Relaxed surfaces of CsMnH3 (R-3m)

Miller indices refer to the conventional cell with roughly a = 6.2 Å, c = 22.0 Å. A slab's termination, or an adsorbate's site, needn't be the most stable one. Unless it was free, the lattice is the bulk crystal's, which may come from another functional.

A (10-14) slab (18 Cs, 54 H and 18 Mn atoms), relaxed in r2SCAN:
90
Lattice="11.7582 0 0 5.2407 10.6012 0 0 0 27.6893" pbc="T T F"
H 6.899 4.199 7.647
H 15.399 9.5 7.647
Mn 5.55 3.383 8.268
Mn 14.05 8.684 8.268
H 5.079 1.705 8.841
H 3.849 3.668 8.831
H 13.578 7.006 8.841
H 12.348 8.969 8.831
Cs 12.778 4.214 9.229
Cs 9.52 9.515 9.229
H 2.792 1.645 9.902
H 11.291 6.946 9.902
Mn 4.212 2.537 10.061
Cs 8.563 5.259 10.054
Mn 12.712 7.837 10.061
Cs 5.304 10.559 10.054
H 5.669 3.432 10.211
H 14.168 8.733 10.211
H 10.411 2.739 10.302
H 7.152 8.04 10.302
Cs 7.73 1.062 10.453
Cs 4.471 6.363 10.453
H 4.601 1.428 11.255
H 3.397 3.376 11.263
H 13.1 6.729 11.255
H 11.897 8.677 11.263
Mn 2.792 1.625 11.934
Mn 11.291 6.926 11.934
H 12.689 2.262 12.019
H 11.007 4.983 12.02
H 9.43 7.563 12.019
H 7.748 10.284 12.02
Mn 10.721 2.944 12.072
Mn 7.462 8.244 12.072
H 10.07 1.177 12.629
H 8.867 3.115 12.638
H 6.811 6.477 12.629
H 5.608 8.416 12.638
Cs 5.951 3.612 13.215
Cs 14.451 8.912 13.215
H 7.761 1.076 13.613
H 4.502 6.376 13.613
H 3.321 1.972 13.846
Mn 9.198 1.974 13.846
Cs 13.45 4.623 13.846
Mn 5.94 7.275 13.846
H 11.821 7.273 13.846
Cs 10.191 9.924 13.846
H 10.637 2.872 14.078
H 7.378 8.172 14.078
Cs 0.688 0.337 14.477
Cs 9.188 5.637 14.477
H 9.53 0.833 15.053
H 8.327 2.772 15.063
H 6.271 6.134 15.053
H 5.069 8.073 15.063
Mn 7.677 1.004 15.62
Mn 4.418 6.305 15.62
H 5.71 1.683 15.673
H 4.134 4.263 15.672
H 14.21 6.984 15.673
H 12.633 9.563 15.672
Mn 3.85 2.318 15.758
Mn 12.349 7.619 15.758
H 3.244 0.574 16.43
H 2.039 2.522 16.437
H 11.743 5.875 16.43
H 10.538 7.822 16.437
Cs 10.666 2.89 17.238
Cs 7.407 8.19 17.238
H 7.986 1.209 17.39
H 4.728 6.51 17.39
H 0.969 0.519 17.479
H 9.468 5.819 17.479
Mn 2.426 1.413 17.631
Cs 6.575 3.991 17.639
Mn 10.926 6.714 17.631
Cs 15.075 9.292 17.639
H 3.849 2.302 17.792
H 12.348 7.602 17.792
Cs 14.118 5.035 18.465
Cs 10.859 10.336 18.465
H 2.786 0.278 18.859
H 1.561 2.246 18.851
H 11.285 5.579 18.859
H 10.061 7.547 18.851
Mn 1.085 0.573 19.425
Mn 9.585 5.874 19.426
H 8.236 5.057 20.045
H 16.735 10.357 20.045

A (10-14) slab (18 Cs, 54 H and 18 Mn atoms), relaxed in r2SCAN with the first 30 atoms held:
90
Lattice="11.7582 0 0 5.2407 10.6012 0 0 0 27.0955" pbc="T T F"
H 3.802 0.486 12.025
H 2.173 3.136 12.025
Mn 14.263 5.147 11.96
H 12.302 5.787 12.025
H 10.673 8.437 12.025
Mn 11.004 10.447 11.96
Mn 1.842 1.126 12.09
Mn 10.341 6.426 12.09
H 11.784 1.289 12.683
H 9.713 4.647 12.684
H 8.526 6.589 12.683
H 6.454 9.948 12.684
Cs 8.888 1.803 13.314
Cs 5.629 7.104 13.314
H 7.438 4.59 13.753
H 15.937 9.891 13.753
Mn 0.379 0.177 13.91
H 6.258 0.177 13.91
Cs 4.629 2.827 13.91
H 2.999 5.477 13.91
Mn 8.879 5.477 13.91
Cs 13.128 8.128 13.91
H 1.82 1.064 14.066
H 10.319 6.365 14.066
Cs 12.128 3.851 14.505
Cs 8.869 9.152 14.505
H 11.303 1.007 15.135
H 9.232 4.366 15.136
H 8.044 6.307 15.135
H 5.973 9.666 15.136
Mn 0.644 0.387 8.272
Mn 9.143 5.687 8.272
H 9.058 3.763 8.381
H 5.799 9.063 8.381
H 10.65 1.129 8.453
H 7.391 6.43 8.453
Mn 8.85 1.853 8.664
Mn 5.591 7.154 8.664
H 8.166 0.036 8.999
H 6.962 1.913 8.961
H 4.907 5.337 8.999
H 3.703 7.213 8.961
Cs 4.038 2.469 9.158
Cs 12.537 7.769 9.158
Cs 11.689 3.593 9.984
H 14.326 5.23 10.005
Cs 8.43 8.893 9.984
H 11.067 10.531 10.005
H 1.319 0.782 10.109
H 9.818 6.083 10.109
Mn 7.256 0.806 10.192
Mn 3.997 6.106 10.192
H 8.676 1.7 10.48
H 5.417 7 10.48
Cs 7.17 4.433 10.829
Cs 15.67 9.734 10.829
H 6.384 1.628 11.394
H 4.335 4.974 11.401
H 14.884 6.928 11.394
H 12.834 10.275 11.401
Mn 7.381 4.496 15.709
Mn 15.881 9.797 15.709
H 7.088 2.469 15.786
H 5.41 5.194 15.785
H 15.588 7.77 15.786
H 13.91 10.494 15.785
Mn 6.787 0.509 15.854
Mn 3.528 5.81 15.854
H 4.916 0.725 16.444
H 2.892 4.036 16.43
H 13.416 6.025 16.444
H 11.392 9.336 16.43
Cs 1.921 1.142 17.371
H 12.391 4.003 17.421
Cs 10.421 6.443 17.371
H 9.132 9.304 17.421
Cs 9.67 2.278 17.512
H 7.708 4.729 17.488
Cs 6.411 7.578 17.512
H 16.208 10.03 17.488
Mn 13.787 4.871 17.656
Mn 10.528 10.171 17.656
H 6.732 0.468 17.815
H 3.473 5.768 17.815
Cs 5.284 3.223 18.517
Cs 13.783 8.524 18.517
H 4.511 0.431 18.793
H 2.455 3.789 18.788
H 13.011 5.732 18.793
H 10.955 9.09 18.788
